Relaxed structures from a DFT study of the hcp Ru(0001) / about 15 Å of melt-quenched TaN / hcp Ru(0001) junction

They can include metastable forms and reference structures, such as a clean host or a free molecule. Learned potentials proposed many of the starting structures, and made any amorphous part.

The stack (N48Ru120Ta48), relaxed in r2SCAN under constraints:
216
Lattice="9.3681 0 0 -4.6841 8.113 0 0 0 48" pbc="T T F"
Ru 3.123 0 6.5
Ru 7.807 0 6.5
Ru 0.781 1.352 6.5
Ru 5.465 1.352 6.5
Ru -1.561 2.704 6.5
Ru 3.123 2.704 6.5
Ru 0.781 4.057 6.5
Ru 5.465 4.057 6.5
Ru -1.561 5.409 6.5
Ru 3.123 5.409 6.5
Ru -3.903 6.761 6.5
Ru 0.781 6.761 6.5
Ru 0 0 8.631
Ru 4.684 0 8.631
Ru 2.342 1.352 8.631
Ru 7.026 1.352 8.631
Ru 0 2.704 8.631
Ru 4.684 2.704 8.631
Ru -2.342 4.057 8.631
Ru 2.342 4.057 8.631
Ru 0 5.409 8.631
Ru 4.684 5.409 8.631
Ru -2.342 6.761 8.631
Ru 2.342 6.761 8.631
Ru 5.463 1.345 10.748
Ru 0.782 4.059 10.75
Ru 3.12 5.423 10.749
Ru 0.782 6.762 10.749
Ru 3.123 0.005 10.768
Ru 0.772 1.346 10.754
Ru -1.56 2.71 10.759
Ru 3.112 2.702 10.755
Ru 5.457 4.06 10.754
Ru -1.562 5.408 10.771
Ru 5.45 6.758 10.767
Ru 3.117 8.097 10.768
Ru 7.047 1.354 12.847
Ru 2.378 4.076 12.846
Ru 2.308 1.372 12.874
Ru -0.039 2.699 12.88
Ru 4.673 2.68 12.851
Ru 7.011 4.037 12.869
Ru -0.011 5.417 12.905
Ru 4.672 5.418 12.901
Ru -2.369 6.769 12.883
Ru 0.014 8.109 12.89
Ru 4.662 8.106 12.897
Ru 2.351 6.774 12.997
Ru 0.807 4.027 14.893
Ru 3.153 0.033 14.988
Ru 0.706 1.327 14.991
Ru 5.47 1.343 14.96
Ru 3.076 2.664 15.019
Ru 5.41 4.052 14.97
Ru -1.59 5.4 14.981
Ru 0.676 6.812 15.032
Ru 7.759 0.01 15.098
Ru 3.128 5.422 15.051
Ru -1.475 2.748 15.168
Ru 5.494 6.695 15.168
N 1.552 0.049 16.336
N 6.213 2.713 16.513
N 1.882 4.858 16.676
N 2.633 2.304 17.03
Ta -0.159 4.672 17.11
Ta 4.517 1.618 17.329
Ta 5.567 4.614 17.424
Ta 2.322 6.906 17.368
Ta -1.753 7.034 17.379
N 0.253 6.661 17.52
Ta 7.612 2.029 17.895
Ta 1.225 1.242 18.031
N 3.896 5.622 18.019
N 8.68 0.375 18.066
N -2.013 5.026 18.195
N 0.096 3.035 18.253
Ta 2.683 3.914 18.299
N 6.056 0.883 18.545
N 4.562 3.2 18.672
N -2.901 7.64 19.155
Ta 4.512 6.95 19.363
Ta 0.274 7.591 19.543
N 2.335 7.009 19.577
N 1.998 2.319 19.714
N 7.743 2.526 20.096
Ta -2.297 5.745 20.129
Ta 0.303 3.4 20.32
N -0.087 5.601 20.369
Ta 7.354 0.691 20.637
N 3.906 0.796 20.594
Ta 4 3.102 20.77
N 5.758 4.359 20.823
Ta 2.151 5.441 20.811
Ta 1.941 0.78 21.192
N 4.552 8.076 21.245
Ta 4.921 5.926 21.952
N -2.348 6.823 21.974
Ta 6.877 3.335 22.153
Ta 4.919 0.899 22.328
N 3.364 4.385 22.309
N -0.357 3.422 22.55
Ta -0.342 5.51 22.458
N 6.977 1.269 22.582
Ta 1.734 3.086 22.989
Ta 8.696 0.38 23.29
N 1.27 1.054 23.312
Ta 2.488 5.999 23.413
Ta -2.055 7.659 23.816
Ta 4.604 3.847 24.022
N 4.465 0.462 24.345
N 1.055 4.832 24.276
N -1.315 5.799 24.336
N 6.666 3.582 24.354
N 2.428 7.622 24.627
Ta 6.417 1.505 24.735
N 2.915 2.768 24.674
N -0.846 1.733 24.932
Ta -0.568 3.701 24.863
Ta 0.381 6.721 25.236
N -3.23 7.208 25.737
Ta -2.74 5.249 25.814
Ta 0.868 1.073 25.891
Ta 2.432 4.391 25.935
N 4.613 4.806 25.94
Ta 3.953 6.884 25.863
Ta 3.905 1.639 26.084
N 0.722 3.295 26.508
N 5.944 1.574 26.706
N 1.581 6.072 26.828
N -0.71 7.839 26.806
N 3.325 3.136 27.385
Ta -0.481 4.514 27.79
Ta 1.157 7.786 27.846
N 1.375 0.787 27.89
Ta -2.246 6.988 27.941
Ta 4.569 4.748 28.055
N -2.62 4.785 28.079
Ta 6.553 2.594 28.316
Ta 8.682 0.289 28.436
N -0.758 2.497 28.374
Ta 1.621 2.73 28.538
N -0.357 6.426 28.976
N 5.125 1.189 29.244
N 5.245 6.69 29.324
N 2.428 7.224 29.439
N 2.899 4.405 29.587
N 2.693 1.688 30.193
Ta 0.943 5.232 30.245
Ta 4.328 2.854 30.348
Ta -2.864 5.055 30.35
Ta -0.715 7.955 30.415
Ta 1.235 0.334 30.505
Ta -0.553 2.769 30.511
N 6.67 2.939 30.481
Ta 6.667 0.762 30.648
Ta 3.704 6.024 30.56
Ru 7.215 2.751 32.637
Ru 0.307 4.145 32.635
Ru 4.918 4.154 32.643
Ru 0.311 6.813 32.597
Ru 0.259 1.355 32.723
Ru 4.916 1.381 32.702
Ru 2.594 2.69 32.659
Ru -2.007 5.506 32.679
Ru 2.518 5.453 32.769
Ru 5.012 6.833 32.752
Ru 2.697 8.027 32.847
Ru -2.1 8.105 32.795
Ru 1.835 1.396 34.838
Ru 6.524 1.382 34.832
Ru -0.529 2.742 34.827
Ru 4.173 2.747 34.781
Ru 1.833 4.043 34.813
Ru 6.521 4.096 34.798
Ru 4.194 0.03 34.853
Ru 8.886 0.029 34.899
Ru -0.493 5.433 34.855
Ru 4.177 5.426 34.853
Ru -2.823 6.754 34.872
Ru 1.827 6.789 34.891
Ru 2.618 0.033 36.958
Ru 7.301 0.032 36.984
Ru 0.276 1.395 36.964
Ru 4.958 1.392 36.958
Ru 2.628 2.731 36.968
Ru 7.295 2.736 36.956
Ru 0.276 4.08 36.956
Ru 4.964 4.074 36.957
Ru -2.058 5.422 36.971
Ru 2.616 5.422 36.958
Ru 0.27 6.79 36.967
Ru 4.966 6.778 36.97
Ru 4.182 0.027 39.094
Ru 8.866 0.027 39.094
Ru 1.84 1.379 39.094
Ru 6.524 1.379 39.094
Ru -0.502 2.731 39.094
Ru 4.182 2.731 39.094
Ru 1.84 4.083 39.094
Ru 6.524 4.083 39.094
Ru -0.502 5.435 39.094
Ru 4.182 5.435 39.094
Ru -2.844 6.787 39.094
Ru 1.84 6.787 39.094
Ru 2.62 0.027 41.225
Ru 7.304 0.027 41.225
Ru 0.278 1.379 41.225
Ru 4.962 1.379 41.225
Ru 2.62 2.731 41.225
Ru 7.304 2.731 41.225
Ru 0.278 4.083 41.225
Ru 4.962 4.083 41.225
Ru -2.064 5.435 41.225
Ru 2.62 5.435 41.225
Ru 0.278 6.787 41.225
Ru 4.962 6.787 41.225

The stack (N48Ru120Ta48), relaxed in r2SCAN under constraints:
216
Lattice="9.3681 0 0 -4.6841 8.113 0 0 0 48" pbc="T T F"
Ru 3.123 0 6.5
Ru 7.807 0 6.5
Ru 0.781 1.352 6.5
Ru 5.465 1.352 6.5
Ru -1.561 2.704 6.5
Ru 3.123 2.704 6.5
Ru 0.781 4.057 6.5
Ru 5.465 4.057 6.5
Ru -1.561 5.409 6.5
Ru 3.123 5.409 6.5
Ru -3.903 6.761 6.5
Ru 0.781 6.761 6.5
Ru 0 0 8.631
Ru 4.684 0 8.631
Ru 2.342 1.352 8.631
Ru 7.026 1.352 8.631
Ru 0 2.704 8.631
Ru 4.684 2.704 8.631
Ru -2.342 4.057 8.631
Ru 2.342 4.057 8.631
Ru 0 5.409 8.631
Ru 4.684 5.409 8.631
Ru -2.342 6.761 8.631
Ru 2.342 6.761 8.631
Ru 7.809 0.005 10.748
Ru 3.129 2.713 10.745
Ru 0.77 1.352 10.757
Ru 5.481 1.362 10.764
Ru 7.795 2.705 10.754
Ru 0.77 4.052 10.761
Ru 5.472 4.068 10.774
Ru -1.568 5.403 10.757
Ru 3.13 5.401 10.762
Ru 0.782 6.75 10.761
Ru 5.461 6.757 10.764
Ru -1.561 8.105 10.751
Ru 4.699 0.008 12.842
Ru 2.341 1.351 12.829
Ru 4.693 2.717 12.848
Ru 7.035 1.372 12.935
Ru -0.028 2.697 12.873
Ru 2.318 4.054 12.884
Ru -0.011 5.393 12.87
Ru 4.678 5.415 12.945
Ru -2.361 6.744 12.883
Ru 2.349 6.762 12.861
Ru -4.675 8.108 12.892
Ru 7.034 4.04 12.974
Ru 3.137 0.019 14.863
Ru 3.097 2.69 14.938
Ru 0.849 1.265 15.032
Ru 3.019 5.407 14.986
Ru -1.559 5.496 15.039
Ru 0.793 6.738 14.96
Ru 3.145 8.087 14.997
Ru 5.448 1.323 15.078
Ru 7.715 2.662 15.126
Ru 0.736 4.023 15.078
Ru 5.444 4.078 15.066
Ru -3.885 6.774 15.112
N -0.045 2.52 16.25
N 1.831 6.157 16.685
Ta 6.369 0.076 17.231
Ta 4.581 2.675 17.169
Ta 6.484 4.968 17.328
Ta -1.884 7.927 17.296
Ta 1.751 2.961 17.359
N -3.774 6.971 17.384
Ta 3.739 5.993 17.508
Ta -0.143 0.767 17.577
Ta 0.038 5.622 17.557
N -1.262 4.189 18.031
N 0.007 7.61 18.242
N 3.282 1.605 18.381
N 3.229 4.202 18.439
N 5.752 3.153 18.78
N 7.216 0.93 18.956
N 0.262 2.388 19
Ta 7.604 2.993 19.492
N 0.439 5.509 19.577
Ta -3.286 6.777 19.606
Ta 5.06 1.042 19.651
Ta 1.813 1.323 19.745
Ta 1.725 4.111 19.858
Ta 4.703 4.534 19.96
Ta 3.155 7.293 20.055
N -2.253 5.008 20.6
N -1.627 8.015 20.707
N 0.174 0.13 20.759
Ta -0.562 6.337 20.949
N 2.839 5.392 21.028
N 1.268 7.831 21.181
N 4.619 2.238 21.282
N 7.606 2.404 21.506
N 1.797 2.733 21.475
Ta 0.061 1.762 22.198
Ta 3.585 3.854 22.347
Ta 3.032 1.19 22.422
Ta 4.943 7.053 22.472
Ta -1.81 4.296 22.565
Ta 6.16 1.354 22.665
N -0.043 5.564 22.716
Ta 2.014 6.468 22.713
N 7.988 0.069 23.217
N -2.744 6.141 23.204
N 1.253 0.626 23.397
N 5.812 3.336 23.446
N 3.812 5.604 23.508
N 4.202 0.386 23.792
N -0.404 3.07 23.814
Ta 5.539 5.128 24.57
Ta 0.065 4.947 24.689
N 6.401 1.293 24.846
Ta 4.458 2.278 24.845
Ta -2.299 7.667 24.822
N 1.784 6.288 24.867
Ta 1.16 2.12 25.002
Ta 7.313 2.977 25.174
Ta 2.791 4.496 25.174
Ta 3.647 7.389 25.185
Ta 0.564 7.737 25.337
N -0.921 6.399 25.849
N 5.498 6.478 26.041
N -0.582 1.27 26.145
N 2.126 0.691 26.56
N 1.172 3.916 26.566
N 4.666 1.324 26.73
N 3.816 4.308 27.05
Ta 6.775 0.982 27.175
N 7.071 3.073 27.182
Ta 5.81 4.61 27.459
N 3.26 7.349 27.457
Ta 2.826 2.462 27.566
Ta -0.248 2.936 27.583
Ta -4.044 7.818 27.615
Ta 2.327 5.664 27.742
Ta -0.987 7.651 27.818
N -2.514 6.132 28.321
N 1.006 1.75 28.643
N 0.524 6.447 28.945
N 6.7 1.136 29.221
N 3.685 1.307 29.168
N 2.327 4 29.192
N -0.856 3.856 29.27
N 5.302 3.856 29.328
N -4.273 7.596 29.628
Ta -1.109 5.729 30.135
Ta 5.151 0.179 30.222
Ta 8.043 0.038 30.333
Ta 2.109 0.423 30.259
Ta 5.386 5.709 30.264
Ta 3.708 3.028 30.401
Ta 6.883 3 30.389
Ta 0.729 3.108 30.413
Ta 1.937 5.664 30.434
N -0.875 1.779 31.22
Ru 6.749 4.434 32.518
Ru -0.13 5.698 32.505
Ru 4.35 5.699 32.494
Ru 4.36 0.314 32.622
Ru 6.722 1.585 32.589
Ru 2.102 1.677 32.559
Ru -2.616 7.006 32.553
Ru 2.058 7.118 32.61
Ru -0.155 0.298 32.7
Ru 4.559 3.003 32.71
Ru 2.08 4.268 32.661
Ru -0.249 3.03 32.751
Ru 5.226 7.038 34.723
Ru 2.847 0.285 34.763
Ru 7.586 0.29 34.776
Ru 5.215 1.616 34.755
Ru 0.543 1.664 34.801
Ru 2.896 3.003 34.791
Ru 7.52 3.017 34.795
Ru 0.531 4.375 34.785
Ru 5.217 4.386 34.758
Ru -1.793 5.711 34.75
Ru 2.856 5.71 34.779
Ru 0.509 7.067 34.754
Ru 4.425 0.3 36.896
Ru 9.122 0.295 36.902
Ru 6.769 1.648 36.876
Ru 2.099 1.652 36.878
Ru -0.259 3.011 36.898
Ru 4.445 3.008 36.898
Ru 2.09 4.358 36.896
Ru 6.771 4.374 36.875
Ru -0.255 5.714 36.889
Ru 4.423 5.718 36.888
Ru -2.6 7.056 36.88
Ru 2.086 7.064 36.878
Ru 2.867 0.302 39.014
Ru 7.551 0.302 39.014
Ru 0.525 1.654 39.014
Ru 5.209 1.654 39.014
Ru 2.867 3.006 39.014
Ru 7.551 3.006 39.014
Ru 0.525 4.359 39.014
Ru 5.209 4.359 39.014
Ru -1.817 5.711 39.014
Ru 2.867 5.711 39.014
Ru 0.525 7.063 39.014
Ru 5.209 7.063 39.014
Ru 4.429 0.302 41.145
Ru 9.113 0.302 41.145
Ru 2.087 1.654 41.145
Ru 6.771 1.654 41.145
Ru -0.255 3.006 41.145
Ru 4.429 3.006 41.145
Ru 2.087 4.359 41.145
Ru 6.771 4.359 41.145
Ru -0.255 5.711 41.145
Ru 4.429 5.711 41.145
Ru -2.597 7.063 41.145
Ru 2.087 7.063 41.145

The stack (N48Ru120Ta48), relaxed in r2SCAN under constraints:
216
Lattice="9.3681 0 0 -4.6841 8.113 0 0 0 48" pbc="T T F"
Ru 3.123 0 6.5
Ru 7.807 0 6.5
Ru 0.781 1.352 6.5
Ru 5.465 1.352 6.5
Ru -1.561 2.704 6.5
Ru 3.123 2.704 6.5
Ru 0.781 4.057 6.5
Ru 5.465 4.057 6.5
Ru -1.561 5.409 6.5
Ru 3.123 5.409 6.5
Ru -3.903 6.761 6.5
Ru 0.781 6.761 6.5
Ru 0 0 8.631
Ru 4.684 0 8.631
Ru 2.342 1.352 8.631
Ru 7.026 1.352 8.631
Ru 0 2.704 8.631
Ru 4.684 2.704 8.631
Ru -2.342 4.057 8.631
Ru 2.342 4.057 8.631
Ru 0 5.409 8.631
Ru 4.684 5.409 8.631
Ru -2.342 6.761 8.631
Ru 2.342 6.761 8.631
Ru 3.133 8.1 10.742
Ru 3.111 0.013 10.76
Ru 0.782 1.36 10.764
Ru 5.455 1.365 10.76
Ru -1.559 2.712 10.764
Ru 3.122 2.695 10.762
Ru 0.775 4.054 10.78
Ru 5.457 4.062 10.761
Ru -1.562 5.397 10.752
Ru 3.12 5.397 10.771
Ru 0.777 6.766 10.754
Ru 5.448 6.755 10.762
Ru 7.034 1.308 12.814
Ru -2.347 6.741 12.825
Ru 0.011 0.017 12.858
Ru 4.673 0.017 12.863
Ru 2.317 1.373 12.928
Ru -0.008 2.686 12.931
Ru 4.684 2.724 12.913
Ru 2.351 4.027 12.898
Ru 7.002 4.049 12.906
Ru 0.003 5.444 12.879
Ru 4.663 5.407 12.926
Ru 2.33 6.747 12.875
Ru 7.755 2.693 14.942
Ru -1.667 8.058 14.938
Ru 5.574 1.42 14.963
Ru 0.735 4.106 14.973
Ru -1.503 5.386 14.968
Ru 3 5.356 15.034
Ru -3.888 6.84 14.985
Ru 0.799 6.815 15.049
Ru 3.172 8.013 14.973
Ru 3.211 2.625 15.076
Ru 5.509 4.136 15.117
Ru 0.708 1.425 15.254
Ta 4.359 0.513 16.999
N 6.166 4.752 17.092
Ta 4.34 6.019 17.148
Ta 1.616 3.059 17.226
N -0.12 1.843 17.299
N 3.548 2.477 17.283
Ta -1.173 3.755 17.287
Ta -2.166 6.612 17.324
Ta 7.529 0.653 17.361
Ta 0.934 5.87 17.418
Ta 5.493 2.961 17.684
N 2.648 6.638 18.098
N 2.897 0.188 18.609
N 5.57 1.013 18.664
N -0.95 5.488 18.703
N -3.789 6.59 18.804
Ta 0.712 0.544 18.853
N 1.511 2.573 19.191
N 7.338 3.18 19.216
Ta 3.407 2.019 19.515
N 4.598 3.713 19.514
N 8.228 0.442 19.607
Ta 6.346 4.926 19.715
Ta -0.427 7.226 19.801
Ta 0.148 4.005 20.003
Ta 2.479 6.781 20.107
Ta 6.721 1.568 20.276
N 1.802 4.845 20.702
N 0.065 2.472 21.314
Ta 3.781 4.509 21.327
N 1.09 7.712 21.324
N -1.712 7.764 21.345
N 3.001 2.391 21.492
N 5.825 4.932 21.647
Ta 1.373 1.026 21.88
N 3.273 6.395 22.195
Ta 4.33 0.852 22.255
N 6.748 2.209 22.254
Ta -1.905 5.981 22.274
Ta 1.194 5.569 22.596
Ta 7.213 0.1 22.913
Ta -0.765 2.679 23.136
Ta 5.765 3.7 23.302
N -0.069 0.769 23.466
Ta 2.899 3.058 23.49
N 0.945 3.818 23.544
N 2.705 0.936 23.6
N -0.485 6.237 23.707
N 5.474 0.614 24.003
Ta 3.673 5.741 24.289
N 5.943 5.666 24.285
Ta -3.282 7.682 24.51
Ta -1.407 4.913 24.996
Ta 1.246 7.161 25.181
Ta 4.065 1.213 25.276
N -0.6 2.999 25.395
Ta 8.482 0.837 25.529
Ta 1.455 4.141 25.55
N 2.544 2.477 25.784
N -1.974 7.869 25.98
Ta 5.375 4.502 26.158
N 0.254 5.734 26.312
N 3.211 5.142 26.357
N 5.123 2.529 26.534
N 2.336 7.791 26.789
N -2.093 4.872 26.915
Ta 1.632 1.012 27.348
Ta -0.72 3.257 27.496
N -0.405 1.155 27.564
Ta -1.122 6.911 27.646
Ta 3.457 3.263 27.677
N 1.299 3.51 27.69
Ta 4.14 6.94 27.689
Ta 5.726 0.976 27.942
Ta 1.664 5.67 27.926
N 3.632 0.998 28.156
N 4.869 4.883 28.203
N -3.144 7.13 28.225
N 6.817 2.587 28.706
Ta -2.559 4.75 28.936
N 0.546 7.193 28.876
N 1.37 1.297 29.586
Ta -0.793 1.489 29.652
N -0.588 3.679 29.727
N 3.523 3.105 29.775
N 3.96 7.38 29.783
Ta 3.798 5.13 29.987
N 1.734 5.303 30.001
Ta 3.467 1.065 30.311
Ta -0.299 5.716 30.317
Ta -3.382 7.352 30.355
Ta 1.964 7.505 30.385
Ta 1.393 3.252 30.453
Ta 5.757 2.656 30.594
N 5.732 4.871 30.844
N 7.431 1.446 31.337
Ru -2.364 5.574 32.322
Ru -0.094 1.556 32.528
Ru 4.652 4.286 32.627
Ru -0.069 7.022 32.56
Ru 2.29 0.172 32.696
Ru 4.573 1.51 32.734
Ru 2.268 2.834 32.726
Ru -0.043 4.287 32.733
Ru 2.285 5.633 32.68
Ru 4.627 6.931 32.724
Ru 6.934 0.166 32.839
Ru 6.986 2.887 32.826
Ru 0.707 0.197 34.772
Ru 0.707 2.866 34.793
Ru 5.387 2.91 34.827
Ru 3.059 4.248 34.78
Ru -1.62 4.284 34.816
Ru 0.701 5.607 34.79
Ru 5.407 5.593 34.797
Ru -1.631 6.929 34.783
Ru 3.058 6.926 34.826
Ru 5.383 0.169 34.857
Ru 3.061 1.528 34.878
Ru 7.763 1.541 34.908
Ru 2.262 0.176 36.938
Ru -0.054 1.535 36.948
Ru 2.268 2.898 36.935
Ru -0.062 4.243 36.942
Ru 4.615 4.251 36.937
Ru -2.414 5.603 36.924
Ru 2.266 5.588 36.932
Ru -0.082 6.94 36.933
Ru 4.623 6.945 36.948
Ru 6.958 0.181 36.958
Ru 4.618 1.546 36.957
Ru 6.956 2.901 36.959
Ru 0.707 0.186 39.072
Ru 5.391 0.186 39.072
Ru 3.049 1.538 39.072
Ru 7.734 1.538 39.072
Ru 0.707 2.891 39.072
Ru 5.391 2.891 39.072
Ru -1.635 4.243 39.072
Ru 3.049 4.243 39.072
Ru 0.707 5.595 39.072
Ru 5.391 5.595 39.072
Ru -1.635 6.947 39.072
Ru 3.049 6.947 39.072
Ru 2.269 0.186 41.203
Ru 6.953 0.186 41.203
Ru -0.073 1.538 41.203
Ru 4.611 1.538 41.203
Ru 2.269 2.891 41.203
Ru 6.953 2.891 41.203
Ru -0.073 4.243 41.203
Ru 4.611 4.243 41.203
Ru -2.415 5.595 41.203
Ru 2.269 5.595 41.203
Ru -0.073 6.947 41.203
Ru 4.611 6.947 41.203

One of the parted halves (Ru60), relaxed in r2SCAN with the first 24 atoms held:
60
Lattice="9.3681 0 0 -4.6841 8.113 0 0 0 48" pbc="T T F"
Ru 3.123 0 6.5
Ru 7.807 0 6.5
Ru 0.781 1.352 6.5
Ru 5.465 1.352 6.5
Ru -1.561 2.704 6.5
Ru 3.123 2.704 6.5
Ru 0.781 4.057 6.5
Ru 5.465 4.057 6.5
Ru -1.561 5.409 6.5
Ru 3.123 5.409 6.5
Ru -3.903 6.761 6.5
Ru 0.781 6.761 6.5
Ru 0 0 8.631
Ru 4.684 0 8.631
Ru 2.342 1.352 8.631
Ru 7.026 1.352 8.631
Ru 0 2.704 8.631
Ru 4.684 2.704 8.631
Ru -2.342 4.057 8.631
Ru 2.342 4.057 8.631
Ru 0 5.409 8.631
Ru 4.684 5.409 8.631
Ru -2.342 6.761 8.631
Ru 2.342 6.761 8.631
Ru 3.117 0 10.762
Ru 7.801 0 10.762
Ru 0.775 1.352 10.762
Ru 5.459 1.352 10.762
Ru 3.117 2.704 10.762
Ru 7.801 2.704 10.762
Ru 0.775 4.057 10.762
Ru 5.459 4.057 10.762
Ru -1.567 5.409 10.762
Ru 3.117 5.409 10.762
Ru 0.775 6.761 10.762
Ru 5.459 6.761 10.762
Ru 4.68 0 12.909
Ru 9.364 0 12.909
Ru 2.338 1.352 12.909
Ru 7.022 1.352 12.909
Ru -0.004 2.704 12.909
Ru 4.68 2.705 12.909
Ru 2.338 4.057 12.909
Ru 7.022 4.057 12.909
Ru -0.004 5.409 12.909
Ru 4.68 5.409 12.909
Ru -2.346 6.761 12.909
Ru 2.338 6.761 12.909
Ru 3.116 0 14.959
Ru 7.8 0 14.959
Ru 0.774 1.352 14.959
Ru 5.458 1.353 14.959
Ru 3.116 2.705 14.959
Ru 7.8 2.705 14.96
Ru 0.775 4.057 14.959
Ru 5.458 4.056 14.959
Ru -1.568 5.409 14.959
Ru 3.116 5.409 14.959
Ru 0.774 6.761 14.959
Ru 5.459 6.761 14.96

One of the parted halves (N48Ru60Ta48), relaxed in r2SCAN with the first 24 atoms held:
156
Lattice="9.3681 0 0 -4.6841 8.113 0 0 0 48" pbc="T T F"
Ru 4.182 0.027 39.094
Ru 8.866 0.027 39.094
Ru 1.84 1.379 39.094
Ru 6.524 1.379 39.094
Ru -0.502 2.731 39.094
Ru 4.182 2.731 39.094
Ru 1.84 4.083 39.094
Ru 6.524 4.083 39.094
Ru -0.502 5.435 39.094
Ru 4.182 5.435 39.094
Ru -2.844 6.787 39.094
Ru 1.84 6.787 39.094
Ru 2.62 0.027 41.225
Ru 7.304 0.027 41.225
Ru 0.278 1.379 41.225
Ru 4.962 1.379 41.225
Ru 2.62 2.731 41.225
Ru 7.304 2.731 41.225
Ru 0.278 4.083 41.225
Ru 4.962 4.083 41.225
Ru -2.064 5.435 41.225
Ru 2.62 5.435 41.225
Ru 0.278 6.787 41.225
Ru 4.962 6.787 41.225
N -2.966 7.627 16.064
N -0.032 2.594 16.874
N 2.929 1.599 17.126
Ta 0.892 0.779 17.176
N 6.309 2.788 17.187
N 1.759 4.73 17.285
N 0.398 7.302 17.28
Ta -1.642 7.158 17.384
N 8.385 0.053 17.493
Ta 2.304 6.614 17.521
Ta 4.868 1.5 17.645
Ta -0.16 4.333 17.604
N 4.236 5.587 17.811
N -1.952 5.276 17.902
Ta 7.75 1.924 18.276
Ta 2.372 3.11 18.316
Ta 5.539 4.398 18.41
N 4.24 2.873 18.937
N -2.958 7.631 18.885
N 6.119 0.931 19.068
N 1.095 1.894 19.342
Ta 4.494 7.073 19.274
N 2.352 6.795 19.488
Ta 0.285 7.523 19.698
Ta -2.206 5.855 20.059
N 7.759 2.385 20.313
Ta 0.118 3.347 20.336
N -0.038 5.551 20.329
N 5.837 4.281 20.629
N 3.769 0.829 20.663
Ta 2.186 5.25 20.724
Ta 7.259 0.482 20.763
Ta 4.104 3.061 20.943
Ta 1.815 0.802 21.045
N 4.553 7.936 21.223
Ta 4.932 5.864 21.827
N -2.388 6.829 21.895
Ta 6.914 3.293 22.132
N 3.365 4.406 22.344
Ta 4.887 0.841 22.404
Ta -0.305 5.522 22.453
N -0.349 3.422 22.579
N 6.973 1.251 22.681
Ta 1.766 3.073 22.968
N 1.288 1.056 23.178
Ta 8.729 0.363 23.311
Ta 2.43 6.038 23.304
Ta -2.123 7.624 23.774
Ta 4.644 3.862 24.025
N 1.08 4.837 24.277
N -1.31 5.781 24.289
N 4.419 0.453 24.383
N 6.686 3.55 24.365
N 2.92 2.801 24.666
N 2.438 7.587 24.651
Ta 6.432 1.481 24.762
Ta -0.54 3.679 24.855
N -0.804 1.698 24.962
Ta 0.353 6.715 25.234
Ta -2.712 5.247 25.791
N -3.212 7.207 25.771
Ta 2.446 4.395 25.942
N 4.64 4.806 25.934
Ta 3.944 6.879 25.872
Ta 0.862 1.04 26.019
Ta 3.888 1.637 26.077
N 0.744 3.288 26.512
N 5.942 1.554 26.733
N 1.52 6.055 26.825
N -0.713 7.849 26.834
N 3.332 3.15 27.385
Ta -0.459 4.523 27.777
Ta -2.236 6.976 27.949
Ta 1.139 7.779 27.864
N 1.373 0.774 28.009
Ta 4.595 4.749 28.049
N -2.597 4.78 28.073
Ta 6.558 2.592 28.324
N -0.755 2.5 28.374
Ta 8.642 0.275 28.462
Ta 1.641 2.757 28.559
N -0.366 6.427 28.994
N 5.119 1.185 29.262
N 5.238 6.639 29.306
N 2.412 7.208 29.448
N 2.907 4.403 29.59
N 2.7 1.714 30.239
Ta 0.947 5.24 30.251
Ta 1.231 0.338 30.446
Ta 4.338 2.863 30.355
Ta -2.858 5.06 30.356
Ta -0.719 7.961 30.433
Ta -0.547 2.771 30.512
N 6.678 2.939 30.484
Ta 3.705 6.018 30.569
Ta 6.67 0.761 30.658
Ru 7.216 2.75 32.639
Ru 0.308 4.144 32.637
Ru 4.924 4.154 32.646
Ru 0.315 6.81 32.605
Ru 0.265 1.347 32.713
Ru 4.922 1.381 32.71
Ru 2.595 2.686 32.652
Ru -2.006 5.503 32.685
Ru 5.018 6.838 32.744
Ru 2.517 5.452 32.773
Ru -2.105 8.107 32.792
Ru 2.697 8.027 32.855
Ru 1.834 1.396 34.833
Ru 6.524 1.383 34.834
Ru -0.527 2.739 34.824
Ru 4.174 2.747 34.783
Ru 1.835 4.041 34.812
Ru 6.522 4.095 34.802
Ru 4.193 0.029 34.852
Ru 8.89 0.03 34.897
Ru -0.492 5.431 34.857
Ru 4.179 5.427 34.851
Ru -2.822 6.754 34.869
Ru 1.827 6.788 34.895
Ru 2.618 0.034 36.957
Ru 7.302 0.032 36.985
Ru 0.277 1.395 36.963
Ru 4.958 1.391 36.958
Ru 2.628 2.73 36.968
Ru 7.297 2.736 36.956
Ru 0.277 4.078 36.956
Ru 4.964 4.074 36.957
Ru -2.058 5.422 36.972
Ru 2.617 5.421 36.958
Ru 0.269 6.79 36.968
Ru 4.967 6.779 36.969
